Relaxed crystal structures

KNOF2 (Pnma), relaxed in r2SCANh:
{"group": "Pnma", "cell": {"a": 6.772, "b": 6.286, "c": 7.324}, "sites": [["K", "4c", 0.1129, 0.25, 0.1171], ["N", "4c", 0.0198, 0.25, 0.7131], ["O", "4c", 0.0498, 0.25, 0.5659], ["F", "8d", 0.1776, 0.0189, 0.8169]]}

K15AgN16O16F32 (Cm), relaxed in r2SCANh:
{"group": "Im", "cell": {"a": 13.438, "b": 12.537, "c": 14.622, "beta": 90.02}, "sites": [["Ag", "2a", 0.0586, 0, 0.0629], ["K", "2a", 0.5566, 0, 0.0588], ["K", "2a", 0.0558, 0, 0.5594], ["K", "2a", 0.5535, 0, 0.5581], ["K", "2a", 0.3023, 0, 0.1897], ["K", "2a", 0.8098, 0, 0.191], ["K", "2a", 0.307, 0, 0.6927], ["K", "2a", 0.8052, 0, 0.6909], ["K", "4b", 0.4437, 0.2524, 0.4426], ["K", "4b", 0.9437, 0.2502, 0.4416], ["K", "4b", 0.1931, 0.2486, 0.3069], ["K", "4b", 0.6925, 0.251, 0.3101], ["N", "2a", 0.0102, 0, 0.3571], ["N", "2a", 0.5087, 0, 0.3555], ["N", "2a", 0.0105, 0, 0.8622], ["N", "2a", 0.5101, 0, 0.8566], ["N", "2a", 0.2606, 0, 0.3935], ["N", "2a", 0.7589, 0, 0.3935], ["N", "2a", 0.2586, 0, 0.8968], ["N", "2a", 0.7609, 0, 0.8935], ["N", "4b", 0.4889, 0.2496, 0.1439], ["N", "4b", 0.992, 0.2468, 0.1434], ["N", "4b", 0.2361, 0.2463, 0.1041], ["N", "4b", 0.7403, 0.2501, 0.107], ["O", "2a", 0.026, 0, 0.2836], ["O", "2a", 0.5249, 0, 0.282], ["O", "2a", 0.0289, 0, 0.789], ["O", "2a", 0.525, 0, 0.7828], ["O", "2a", 0.2773, 0, 0.467], ["O", "2a", 0.7741, 0, 0.4672], ["O", "2a", 0.2751, 0, 0.9701], ["O", "2a", 0.778, 0, 0.9669], ["O", "4b", 0.4734, 0.2495, 0.2176], ["O", "4b", 0.9754, 0.2453, 0.2167], ["O", "4b", 0.2216, 0.2477, 0.0304], ["O", "4b", 0.7245, 0.25, 0.0333], ["F", "4b", 0.09, 0.1161, 0.4099], ["F", "4b", 0.5879, 0.1161, 0.4087], ["F", "4b", 0.0901, 0.1121, 0.9184], ["F", "4b", 0.59, 0.1156, 0.9083], ["F", "4b", 0.3392, 0.1158, 0.3399], ["F", "4b", 0.8386, 0.1159, 0.3416], ["F", "4b", 0.3384, 0.1163, 0.8426], ["F", "4b", 0.8387, 0.1164, 0.8397], ["F", "4b", 0.4097, 0.1339, 0.0914], ["F", "4b", 0.9196, 0.1271, 0.0895], ["F", "4b", 0.4093, 0.1367, 0.5916], ["F", "4b", 0.9091, 0.1353, 0.5915], ["F", "4b", 0.1528, 0.1283, 0.1546], ["F", "4b", 0.6619, 0.1342, 0.1594], ["F", "4b", 0.1605, 0.1348, 0.6597], ["F", "4b", 0.66, 0.1365, 0.6569]]}

K16N16O16ClF31 (P1), relaxed in r2SCANh:
{"group": "P1", "cell": {"a": 13.66, "b": 12.663, "c": 11.833, "alpha": 58.3, "beta": 54.73, "gamma": 90.28}, "sites": [["K", "1a", 0.4979, 0.4415, 0.1171], ["K", "1a", 0.9946, 0.4739, 0.0844], ["K", "1a", 0.499, 0.9423, 0.1164], ["K", "1a", 0.9931, 0.9427, 0.1191], ["K", "1a", 0.1266, 0.3214, 0.3806], ["K", "1a", 0.6106, 0.3116, 0.3832], ["K", "1a", 0.1157, 0.8044, 0.382], ["K", "1a", 0.6098, 0.8094, 0.3842], ["K", "1a", 0, 0.3109, 0.8803], ["K", "1a", 0.4981, 0.3093, 0.8842], ["K", "1a", 0.0006, 0.8174, 0.8762], ["K", "1a", 0.5016, 0.8123, 0.8786], ["K", "1a", 0.3804, 0.4419, 0.6199], ["K", "1a", 0.8824, 0.4431, 0.6123], ["K", "1a", 0.3829, 0.9457, 0.6147], ["K", "1a", 0.8753, 0.9233, 0.637], ["N", "1a", 0.1509, 0.1451, 0.7154], ["N", "1a", 0.6437, 0.141, 0.7228], ["N", "1a", 0.1583, 0.6554, 0.6933], ["N", "1a", 0.6477, 0.6402, 0.7157], ["N", "1a", 0.363, 0.106, 0.7875], ["N", "1a", 0.8666, 0.1109, 0.78], ["N", "1a", 0.3627, 0.6086, 0.7856], ["N", "1a", 0.8649, 0.6045, 0.7851], ["N", "1a", 0.3452, 0.1069, 0.288], ["N", "1a", 0.8256, 0.107, 0.2886], ["N", "1a", 0.3496, 0.6127, 0.2829], ["N", "1a", 0.8423, 0.6139, 0.282], ["N", "1a", 0.1427, 0.1285, 0.2036], ["N", "1a", 0.6314, 0.1471, 0.2078], ["N", "1a", 0.1322, 0.6471, 0.2078], ["N", "1a", 0.6274, 0.6434, 0.2157], ["O", "1a", 0.2401, 0.2179, 0.5691], ["O", "1a", 0.7277, 0.216, 0.5754], ["O", "1a", 0.2475, 0.7267, 0.5474], ["O", "1a", 0.7354, 0.7144, 0.5691], ["O", "1a", 0.3049, 0.0323, 0.9337], ["O", "1a", 0.8067, 0.0382, 0.9266], ["O", "1a", 0.3028, 0.5368, 0.9322], ["O", "1a", 0.8055, 0.5314, 0.9317], ["O", "1a", 0.2564, 0.0345, 0.4341], ["O", "1a", 0.7303, 0.035, 0.4307], ["O", "1a", 0.26, 0.5392, 0.4287], ["O", "1a", 0.7549, 0.5402, 0.4288], ["O", "1a", 0.2052, 0.1932, 0.0561], ["O", "1a", 0.686, 0.2188, 0.0628], ["O", "1a", 0.192, 0.7223, 0.0608], ["O", "1a", 0.6843, 0.7159, 0.0699], ["F", "1a", 0.1756, 0.2068, 0.8201], ["F", "1a", 0.6752, 0.2081, 0.819], ["F", "1a", 0.1822, 0.7239, 0.7964], ["F", "1a", 0.6734, 0.703, 0.8207], ["F", "1a", 0.1802, 0.4889, 0.801], ["F", "1a", 0.6778, 0.4776, 0.8134], ["F", "1a", 0.1759, 0.9789, 0.8177], ["F", "1a", 0.6785, 0.9766, 0.8161], ["F", "1a", 0.49, 0.2735, 0.6872], ["F", "1a", 0.995, 0.2799, 0.6806], ["F", "1a", 0.4916, 0.7757, 0.6831], ["F", "1a", 0.9964, 0.7703, 0.6844], ["F", "1a", 0.494, 0.0463, 0.6816], ["F", "1a", 0.9956, 0.0478, 0.6794], ["F", "1a", 0.4924, 0.5436, 0.685], ["F", "1a", 0.9928, 0.5426, 0.6819], ["F", "1a", 0.3209, 0.0398, 0.1847], ["F", "1a", 0.8166, 0.0465, 0.1693], ["F", "1a", 0.3278, 0.5507, 0.1747], ["F", "1a", 0.8103, 0.5539, 0.1765], ["F", "1a", 0.3199, 0.2726, 0.1855], ["F", "1a", 0.8146, 0.2822, 0.1731], ["F", "1a", 0.3227, 0.7764, 0.1804], ["F", "1a", 0.8167, 0.776, 0.1842], ["F", "1a", 0.0091, 0.4873, 0.3016], ["F", "1a", 0.4986, 0.4765, 0.3199], ["F", "1a", 0.0051, 0.9667, 0.3196], ["F", "1a", 0.5018, 0.9781, 0.3162], ["Cl", "1a", 0.9888, 0.2142, 0.3151], ["F", "1a", 0.5004, 0.2085, 0.3176], ["F", "1a", -0.0009, 0.7081, 0.3157], ["F", "1a", 0.4979, 0.7066, 0.3213]]}

K15N16O16ClF32 (P1), relaxed in r2SCANh:
{"group": "P1", "cell": {"a": 13.401, "b": 12.613, "c": 11.978, "alpha": 56.67, "beta": 55.47, "gamma": 88.62}, "sites": [["Cl", "1a", 0.4378, 0.3876, 0.2126], ["K", "1a", 0.9995, 0.4434, 0.1178], ["K", "1a", 0.505, 0.9505, 0.106], ["K", "1a", 0.9863, 0.935, 0.1336], ["K", "1a", 0.1259, 0.3043, 0.3767], ["K", "1a", 0.6165, 0.306, 0.3893], ["K", "1a", 0.1099, 0.803, 0.395], ["K", "1a", 0.6079, 0.8017, 0.3875], ["K", "1a", -0.0015, 0.3086, 0.8868], ["K", "1a", 0.5108, 0.3177, 0.8778], ["K", "1a", -0.0052, 0.8038, 0.8924], ["K", "1a", 0.517, 0.8024, 0.8713], ["K", "1a", 0.3698, 0.4315, 0.6496], ["K", "1a", 0.9001, 0.4447, 0.601], ["K", "1a", 0.377, 0.9496, 0.6171], ["K", "1a", 0.8922, 0.9472, 0.6109], ["N", "1a", 0.1425, 0.1296, 0.7442], ["N", "1a", 0.6561, 0.1428, 0.7156], ["N", "1a", 0.1434, 0.6445, 0.7231], ["N", "1a", 0.6618, 0.6457, 0.7035], ["N", "1a", 0.3668, 0.1024, 0.7954], ["N", "1a", 0.8772, 0.1122, 0.7769], ["N", "1a", 0.365, 0.6113, 0.785], ["N", "1a", 0.8586, 0.6097, 0.7824], ["N", "1a", 0.3388, 0.1227, 0.2653], ["N", "1a", 0.84, 0.1046, 0.2899], ["N", "1a", 0.3702, 0.6195, 0.2938], ["N", "1a", 0.8484, 0.6065, 0.2884], ["N", "1a", 0.12, 0.1361, 0.2136], ["N", "1a", 0.6438, 0.1472, 0.1978], ["N", "1a", 0.147, 0.6477, 0.2002], ["N", "1a", 0.6324, 0.6434, 0.2281], ["O", "1a", 0.2329, 0.2013, 0.6029], ["O", "1a", 0.7428, 0.2134, 0.5719], ["O", "1a", 0.2297, 0.7147, 0.5798], ["O", "1a", 0.7376, 0.7203, 0.5567], ["O", "1a", 0.316, 0.0263, 0.9373], ["O", "1a", 0.8206, 0.0391, 0.921], ["O", "1a", 0.3131, 0.5403, 0.9273], ["O", "1a", 0.7965, 0.5341, 0.9267], ["O", "1a", 0.2557, 0.0493, 0.4113], ["O", "1a", 0.7525, 0.0331, 0.4327], ["O", "1a", 0.2751, 0.5348, 0.4271], ["O", "1a", 0.763, 0.5349, 0.4327], ["O", "1a", 0.1658, 0.2058, 0.0739], ["O", "1a", 0.6951, 0.2243, 0.056], ["O", "1a", 0.2018, 0.7208, 0.0563], ["O", "1a", 0.6795, 0.7066, 0.0876], ["F", "1a", 0.1684, 0.1936, 0.848], ["F", "1a", 0.6882, 0.2091, 0.8119], ["F", "1a", 0.1795, 0.7107, 0.8175], ["F", "1a", 0.7084, 0.7279, 0.7747], ["F", "1a", 0.1696, 0.4714, 0.8315], ["F", "1a", 0.7076, 0.4908, 0.7751], ["F", "1a", 0.1673, 0.9591, 0.8474], ["F", "1a", 0.6804, 0.9717, 0.8226], ["F", "1a", 0.4955, 0.2665, 0.6929], ["F", "1a", 1.0106, 0.2757, 0.6739], ["F", "1a", 0.4919, 0.7819, 0.6748], ["F", "1a", 0.9933, 0.7699, 0.6921], ["F", "1a", 0.498, 0.0401, 0.6803], ["F", "1a", 1.0051, 0.0458, 0.6789], ["F", "1a", 0.4981, 0.5459, 0.6802], ["F", "1a", 0.9975, 0.5399, 0.682], ["F", "1a", 0.3196, 0.0376, 0.1769], ["F", "1a", 0.8024, 0.0469, 0.182], ["F", "1a", 0.3782, 0.5204, 0.134], ["F", "1a", 0.8153, 0.5403, 0.1929], ["F", "1a", 0.2894, 0.2582, 0.1661], ["F", "1a", 0.8195, 0.2744, 0.185], ["F", "1a", 0.3341, 0.7636, 0.1843], ["F", "1a", 0.8194, 0.7746, 0.1857], ["F", "1a", 0.0179, 0.4803, 0.305], ["F", "1a", 0.5137, 0.4834, 0.3502], ["F", "1a", -0.0143, 0.9611, 0.3341], ["F", "1a", 0.5175, 0.9986, 0.2977], ["F", "1a", -0.0059, 0.2048, 0.324], ["F", "1a", 0.4859, 0.2413, 0.314], ["F", "1a", 0.0213, 0.7094, 0.3019], ["F", "1a", 0.4659, 0.7047, 0.3458]]}

K15N16O16ClF32 (P1), relaxed in r2SCANh:
{"group": "P1", "cell": {"a": 13.651, "b": 12.706, "c": 11.877, "alpha": 57.13, "beta": 55.2, "gamma": 90}, "sites": [["Cl", "1a", 0.5797, 0.5742, 0.08], ["K", "1a", 0.9985, 0.4374, 0.1197], ["K", "1a", 0.4927, 0.9431, 0.1202], ["K", "1a", 0.9997, 0.9436, 0.1149], ["K", "1a", 0.1176, 0.3069, 0.3806], ["K", "1a", 0.6196, 0.3104, 0.3724], ["K", "1a", 0.1136, 0.8108, 0.3804], ["K", "1a", 0.6181, 0.8211, 0.3864], ["K", "1a", 0.0051, 0.3087, 0.8795], ["K", "1a", 0.4966, 0.3013, 0.882], ["K", "1a", 0.0065, 0.8074, 0.8827], ["K", "1a", 0.4954, 0.8056, 0.891], ["K", "1a", 0.3835, 0.4414, 0.6197], ["K", "1a", 0.8957, 0.4384, 0.6069], ["K", "1a", 0.3804, 0.9354, 0.6208], ["K", "1a", 0.8857, 0.9404, 0.6215], ["N", "1a", 0.1568, 0.1441, 0.7085], ["N", "1a", 0.6534, 0.1403, 0.7131], ["N", "1a", 0.1544, 0.6418, 0.713], ["N", "1a", 0.6497, 0.6216, 0.7006], ["N", "1a", 0.3695, 0.1072, 0.778], ["N", "1a", 0.8664, 0.1061, 0.7883], ["N", "1a", 0.3661, 0.6043, 0.7915], ["N", "1a", 0.8743, 0.5998, 0.7861], ["N", "1a", 0.346, 0.1214, 0.2737], ["N", "1a", 0.8479, 0.1078, 0.2875], ["N", "1a", 0.3288, 0.6024, 0.2909], ["N", "1a", 0.8467, 0.598, 0.2957], ["N", "1a", 0.1261, 0.1359, 0.2178], ["N", "1a", 0.6317, 0.1449, 0.2128], ["N", "1a", 0.1296, 0.6494, 0.2085], ["N", "1a", 0.6559, 0.6738, 0.2208], ["O", "1a", 0.245, 0.2166, 0.5618], ["O", "1a", 0.7415, 0.2127, 0.5659], ["O", "1a", 0.243, 0.7175, 0.5662], ["O", "1a", 0.7356, 0.7135, 0.5564], ["O", "1a", 0.3115, 0.0352, 0.925], ["O", "1a", 0.8059, 0.0334, 0.9363], ["O", "1a", 0.3092, 0.5263, 0.9379], ["O", "1a", 0.8205, 0.522, 0.9315], ["O", "1a", 0.2628, 0.0452, 0.4231], ["O", "1a", 0.7573, 0.0339, 0.4336], ["O", "1a", 0.2427, 0.5302, 0.4398], ["O", "1a", 0.7588, 0.5231, 0.4422], ["O", "1a", 0.1809, 0.2086, 0.0718], ["O", "1a", 0.6854, 0.2201, 0.0662], ["O", "1a", 0.1855, 0.7239, 0.0622], ["O", "1a", 0.7143, 0.7414, 0.0742], ["F", "1a", 0.184, 0.2103, 0.8102], ["F", "1a", 0.6811, 0.2076, 0.8107], ["F", "1a", 0.1778, 0.7015, 0.822], ["F", "1a", 0.6788, 0.6968, 0.831], ["F", "1a", 0.1815, 0.4757, 0.816], ["F", "1a", 0.6952, 0.4887, 0.7623], ["F", "1a", 0.1803, 0.9744, 0.8177], ["F", "1a", 0.677, 0.9707, 0.8219], ["F", "1a", 0.5005, 0.2791, 0.6687], ["F", "1a", 0.9992, 0.2684, 0.6839], ["F", "1a", 0.4895, 0.7676, 0.6956], ["F", "1a", 0.9955, 0.7692, 0.6876], ["F", "1a", 0.4968, 0.0423, 0.6797], ["F", "1a", 0.9918, 0.037, 0.6932], ["F", "1a", 0.502, 0.5446, 0.6749], ["F", "1a", 1.0062, 0.5441, 0.6703], ["F", "1a", 0.3169, 0.0415, 0.1789], ["F", "1a", 0.8275, 0.0472, 0.1801], ["F", "1a", 0.29, 0.5531, 0.1962], ["F", "1a", 0.8213, 0.5424, 0.1895], ["F", "1a", 0.3035, 0.2622, 0.181], ["F", "1a", 0.8247, 0.2773, 0.1774], ["F", "1a", 0.3156, 0.7816, 0.18], ["F", "1a", 0.8164, 0.7757, 0.1938], ["F", "1a", 0.001, 0.4743, 0.3153], ["F", "1a", 0.4898, 0.4654, 0.3241], ["F", "1a", -0.0101, 0.9672, 0.331], ["F", "1a", 0.4961, 0.9678, 0.3248], ["F", "1a", 0.0015, 0.2029, 0.3218], ["F", "1a", 0.5099, 0.1952, 0.3204], ["F", "1a", -0.0012, 0.7073, 0.3173], ["F", "1a", 0.5212, 0.7164, 0.3117]]}

K15N16O16BrF32 (P1), relaxed in r2SCANh:
{"group": "P1", "cell": {"a": 13.709, "b": 12.692, "c": 11.918, "alpha": 57.28, "beta": 55.16, "gamma": 90.11}, "sites": [["Br", "1a", 0.5775, 0.5687, 0.0801], ["K", "1a", 0.9984, 0.4373, 0.1205], ["K", "1a", 0.4929, 0.9432, 0.1204], ["K", "1a", 0.9998, 0.9433, 0.1159], ["K", "1a", 0.1175, 0.3072, 0.3805], ["K", "1a", 0.6205, 0.3085, 0.3752], ["K", "1a", 0.115, 0.8129, 0.3776], ["K", "1a", 0.6175, 0.8217, 0.3864], ["K", "1a", 0.0047, 0.3078, 0.8798], ["K", "1a", 0.4968, 0.302, 0.8819], ["K", "1a", 0.0047, 0.8066, 0.8838], ["K", "1a", 0.4946, 0.8086, 0.8872], ["K", "1a", 0.3805, 0.4383, 0.6241], ["K", "1a", 0.896, 0.4388, 0.6062], ["K", "1a", 0.3794, 0.9358, 0.6205], ["K", "1a", 0.8856, 0.9399, 0.6208], ["N", "1a", 0.1547, 0.1422, 0.711], ["N", "1a", 0.653, 0.1393, 0.7148], ["N", "1a", 0.1553, 0.642, 0.7126], ["N", "1a", 0.6521, 0.6238, 0.6931], ["N", "1a", 0.3686, 0.108, 0.7784], ["N", "1a", 0.8664, 0.1056, 0.7877], ["N", "1a", 0.3657, 0.6043, 0.7908], ["N", "1a", 0.8809, 0.5996, 0.783], ["N", "1a", 0.3469, 0.1231, 0.2722], ["N", "1a", 0.8486, 0.1075, 0.2868], ["N", "1a", 0.3277, 0.605, 0.2883], ["N", "1a", 0.8469, 0.5989, 0.2959], ["N", "1a", 0.1263, 0.1368, 0.2178], ["N", "1a", 0.6318, 0.1454, 0.2132], ["N", "1a", 0.1287, 0.6495, 0.2082], ["N", "1a", 0.6508, 0.6693, 0.2312], ["O", "1a", 0.2425, 0.215, 0.5648], ["O", "1a", 0.7407, 0.2117, 0.5681], ["O", "1a", 0.2447, 0.7171, 0.5668], ["O", "1a", 0.7379, 0.7142, 0.5486], ["O", "1a", 0.3103, 0.0354, 0.925], ["O", "1a", 0.806, 0.0328, 0.9351], ["O", "1a", 0.3096, 0.5268, 0.9365], ["O", "1a", 0.8304, 0.5226, 0.9268], ["O", "1a", 0.264, 0.0469, 0.4211], ["O", "1a", 0.7585, 0.0336, 0.4326], ["O", "1a", 0.2419, 0.5325, 0.4367], ["O", "1a", 0.7594, 0.5234, 0.442], ["O", "1a", 0.1812, 0.2097, 0.0722], ["O", "1a", 0.6854, 0.2208, 0.0672], ["O", "1a", 0.1835, 0.7237, 0.0628], ["O", "1a", 0.7101, 0.7352, 0.085], ["F", "1a", 0.1819, 0.2087, 0.8128], ["F", "1a", 0.6807, 0.2071, 0.8113], ["F", "1a", 0.1765, 0.7015, 0.8225], ["F", "1a", 0.6811, 0.7004, 0.8186], ["F", "1a", 0.1798, 0.4746, 0.8182], ["F", "1a", 0.6965, 0.4903, 0.7586], ["F", "1a", 0.1786, 0.9737, 0.8183], ["F", "1a", 0.6762, 0.9696, 0.8226], ["F", "1a", 0.4992, 0.2776, 0.6715], ["F", "1a", 0.9986, 0.2682, 0.6839], ["F", "1a", 0.4891, 0.7688, 0.6935], ["F", "1a", 0.9992, 0.7718, 0.6826], ["F", "1a", 0.4953, 0.0423, 0.6798], ["F", "1a", 0.9912, 0.0366, 0.693], ["F", "1a", 0.5005, 0.5444, 0.6747], ["F", "1a", 1.0114, 0.5461, 0.6644], ["F", "1a", 0.3184, 0.0425, 0.1781], ["F", "1a", 0.8276, 0.0467, 0.1803], ["F", "1a", 0.289, 0.5556, 0.193], ["F", "1a", 0.8213, 0.542, 0.1901], ["F", "1a", 0.3042, 0.2636, 0.1801], ["F", "1a", 0.8254, 0.2764, 0.1779], ["F", "1a", 0.3161, 0.7841, 0.1773], ["F", "1a", 0.8167, 0.7746, 0.1966], ["F", "1a", 0.0006, 0.4735, 0.3163], ["F", "1a", 0.4858, 0.4571, 0.3355], ["F", "1a", -0.0088, 0.9683, 0.3296], ["F", "1a", 0.4965, 0.9685, 0.3242], ["F", "1a", 0.0016, 0.2029, 0.3221], ["F", "1a", 0.5107, 0.1958, 0.3209], ["F", "1a", -0.0014, 0.7073, 0.3181], ["F", "1a", 0.5175, 0.7137, 0.3168]]}

K15N16HO16F32 (Cm), relaxed in r2SCANh:
{"group": "Im", "cell": {"a": 13.451, "b": 12.54, "c": 14.764, "beta": 89.17}, "sites": [["H", "2a", 0.0923, 0, 0.9074], ["K", "2a", 0.5566, 0, 0.0655], ["K", "2a", 0.0587, 0, 0.5564], ["K", "2a", 0.5487, 0, 0.5579], ["K", "2a", 0.3049, 0, 0.1908], ["K", "2a", 0.8073, 0, 0.1929], ["K", "2a", 0.3059, 0, 0.6928], ["K", "2a", 0.7879, 0, 0.6752], ["K", "4b", 0.4474, 0.2562, 0.4411], ["K", "4b", 0.9461, 0.2484, 0.4434], ["K", "4b", 0.194, 0.251, 0.3073], ["K", "4b", 0.6963, 0.2542, 0.3102], ["N", "2a", 0.0128, 0, 0.3538], ["N", "2a", 0.511, 0, 0.3568], ["N", "2a", 0.9526, 0, 0.8275], ["N", "2a", 0.5154, 0, 0.8597], ["N", "2a", 0.264, 0, 0.3921], ["N", "2a", 0.7593, 0, 0.3925], ["N", "2a", 0.2732, 0, 0.8989], ["N", "2a", 0.7467, 0, 0.8999], ["N", "4b", 0.4892, 0.2509, 0.1441], ["N", "4b", 0.9784, 0.2387, 0.1346], ["N", "4b", 0.2335, 0.2451, 0.1069], ["N", "4b", 0.7343, 0.2549, 0.1081], ["O", "2a", 0.0307, 0, 0.2812], ["O", "2a", 0.5272, 0, 0.2839], ["O", "2a", -0.0162, 0, 0.7592], ["O", "2a", 0.5321, 0, 0.7873], ["O", "2a", 0.2786, 0, 0.4649], ["O", "2a", 0.7721, 0, 0.4657], ["O", "2a", 0.2915, 0, 0.971], ["O", "2a", 0.7724, 0, 0.969], ["O", "4b", 0.4714, 0.2498, 0.2168], ["O", "4b", 0.966, 0.2382, 0.2082], ["O", "4b", 0.2153, 0.2425, 0.0343], ["O", "4b", 0.7147, 0.2562, 0.0364], ["F", "4b", 0.0914, 0.116, 0.4076], ["F", "4b", 0.5891, 0.1185, 0.408], ["F", "4b", 0.0908, 0.0907, 0.903], ["F", "4b", 0.6007, 0.1131, 0.9148], ["F", "4b", 0.3425, 0.1181, 0.3401], ["F", "4b", 0.8399, 0.1158, 0.3426], ["F", "4b", 0.3487, 0.1162, 0.8418], ["F", "4b", 0.8412, 0.1119, 0.8305], ["F", "4b", 0.4112, 0.1347, 0.0905], ["F", "4b", 0.8871, 0.1409, 0.0846], ["F", "4b", 0.4037, 0.1352, 0.5866], ["F", "4b", 0.9121, 0.1322, 0.5924], ["F", "4b", 0.1653, 0.1396, 0.162], ["F", "4b", 0.6592, 0.1355, 0.1633], ["F", "4b", 0.1542, 0.1298, 0.6661], ["F", "4b", 0.6468, 0.1346, 0.6623]]}

K16N15ClO16F32 (Cm), relaxed in r2SCANh:
{"group": "Im", "cell": {"a": 13.814, "b": 12.648, "c": 14.592, "beta": 90.88}, "sites": [["K", "2a", 0.0586, 0, 0.0629], ["K", "2a", 0.5511, 0, 0.0729], ["K", "2a", 0.0497, 0, 0.5629], ["K", "2a", 0.5479, 0, 0.5768], ["K", "2a", 0.3125, 0, 0.2082], ["K", "2a", 0.8044, 0, 0.1933], ["K", "2a", 0.3055, 0, 0.6907], ["K", "2a", 0.8026, 0, 0.6938], ["K", "4b", 0.4299, 0.2582, 0.4444], ["K", "4b", 0.9402, 0.2512, 0.4465], ["K", "4b", 0.1844, 0.2514, 0.3139], ["K", "4b", 0.6959, 0.2608, 0.3043], ["N", "2a", 0.0048, 0, 0.3571], ["Cl", "2a", 0.5539, 0, 0.355], ["N", "2a", 0.0067, 0, 0.8604], ["N", "2a", 0.5064, 0, 0.8657], ["N", "2a", 0.2475, 0, 0.4059], ["N", "2a", 0.7708, 0, 0.4033], ["N", "2a", 0.261, 0, 0.8965], ["N", "2a", 0.7494, 0, 0.8979], ["N", "4b", 0.4837, 0.2466, 0.1489], ["N", "4b", 0.9891, 0.2461, 0.1483], ["N", "4b", 0.2384, 0.2464, 0.1115], ["N", "4b", 0.7387, 0.2527, 0.1045], ["O", "2a", 0.0214, 0, 0.2836], ["O", "2a", 0.5059, 0, 0.2635], ["O", "2a", 0.0189, 0, 0.7861], ["O", "2a", 0.5209, 0, 0.7918], ["O", "2a", 0.2608, 0, 0.4803], ["O", "2a", 0.795, 0, 0.4756], ["O", "2a", 0.2764, 0, 0.9704], ["O", "2a", 0.7661, 0, 0.9717], ["O", "4b", 0.4692, 0.2468, 0.2226], ["O", "4b", 0.9752, 0.2468, 0.2222], ["O", "4b", 0.2243, 0.2454, 0.0373], ["O", "4b", 0.7221, 0.2518, 0.0306], ["F", "4b", 0.0784, 0.1154, 0.4108], ["F", "4b", 0.5696, 0.1463, 0.3841], ["F", "4b", 0.0843, 0.1139, 0.9109], ["F", "4b", 0.5827, 0.1147, 0.9174], ["F", "4b", 0.3209, 0.1188, 0.3587], ["F", "4b", 0.8344, 0.1162, 0.3447], ["F", "4b", 0.3385, 0.1136, 0.8441], ["F", "4b", 0.8263, 0.1134, 0.8452], ["F", "4b", 0.4048, 0.1358, 0.0953], ["F", "4b", 0.9131, 0.1316, 0.0977], ["F", "4b", 0.4122, 0.1369, 0.5957], ["F", "4b", 0.9081, 0.1352, 0.596], ["F", "4b", 0.164, 0.1341, 0.1622], ["F", "4b", 0.6673, 0.1392, 0.1572], ["F", "4b", 0.1613, 0.1311, 0.6563], ["F", "4b", 0.6578, 0.1345, 0.6598]]}

K15N16O16ClF32 (Cm), relaxed in r2SCANh:
{"group": "Im", "cell": {"a": 13.638, "b": 12.607, "c": 14.875, "beta": 90.38}, "sites": [["K", "2a", 0.0586, 0, 0.0629], ["K", "2a", 0.5453, 0, 0.0764], ["K", "2a", 0.039, 0, 0.5644], ["K", "2a", 0.2995, 0, 0.2121], ["K", "2a", 0.7985, 0, 0.1976], ["K", "2a", 0.3003, 0, 0.69], ["K", "2a", 0.7923, 0, 0.6992], ["K", "4b", 0.4276, 0.2485, 0.4438], ["K", "4b", 0.9287, 0.2522, 0.4511], ["K", "4b", 0.1751, 0.2514, 0.3218], ["K", "4b", 0.6903, 0.2608, 0.3014], ["N", "2a", -0.0051, 0, 0.3628], ["Cl", "2a", 0.5449, 0, 0.3427], ["N", "2a", 0.5057, 0, 0.6049], ["N", "2a", 0.0018, 0, 0.866], ["N", "2a", 0.502, 0, 0.8715], ["N", "2a", 0.238, 0, 0.4078], ["N", "2a", 0.7577, 0, 0.3979], ["N", "2a", 0.2574, 0, 0.8931], ["N", "2a", 0.7465, 0, 0.9034], ["N", "4b", 0.4691, 0.2511, 0.1507], ["N", "4b", 0.9897, 0.239, 0.1514], ["N", "4b", 0.2255, 0.2526, 0.1192], ["N", "4b", 0.7326, 0.2563, 0.1028], ["O", "2a", 0.0138, 0, 0.2911], ["O", "2a", 0.5537, 0, 0.5468], ["O", "2a", 0.0135, 0, 0.793], ["O", "2a", 0.5228, 0, 0.8004], ["O", "2a", 0.2545, 0, 0.4802], ["O", "2a", 0.775, 0, 0.4701], ["O", "2a", 0.2741, 0, 0.9653], ["O", "2a", 0.7649, 0, 0.9754], ["O", "4b", 0.4503, 0.2544, 0.2221], ["O", "4b", 0.9681, 0.2458, 0.2218], ["O", "4b", 0.2081, 0.2528, 0.047], ["O", "4b", 0.7148, 0.2563, 0.0306], ["F", "4b", 0.0685, 0.1163, 0.417], ["F", "4b", 0.5477, 0.1458, 0.3463], ["F", "4b", 0.0807, 0.1161, 0.9141], ["F", "4b", 0.5759, 0.1155, 0.9269], ["F", "4b", 0.3107, 0.1189, 0.3578], ["F", "4b", 0.8283, 0.1191, 0.3443], ["F", "4b", 0.3352, 0.1135, 0.8404], ["F", "4b", 0.8226, 0.1139, 0.85], ["F", "4b", 0.396, 0.1341, 0.1], ["F", "4b", 0.9129, 0.1351, 0.1002], ["F", "4b", 0.4116, 0.1211, 0.5871], ["F", "4b", 0.8918, 0.1325, 0.5936], ["F", "4b", 0.1453, 0.1344, 0.1719], ["F", "4b", 0.6652, 0.1405, 0.154], ["F", "4b", 0.1527, 0.1304, 0.6572], ["F", "4b", 0.6502, 0.1386, 0.6712]]}
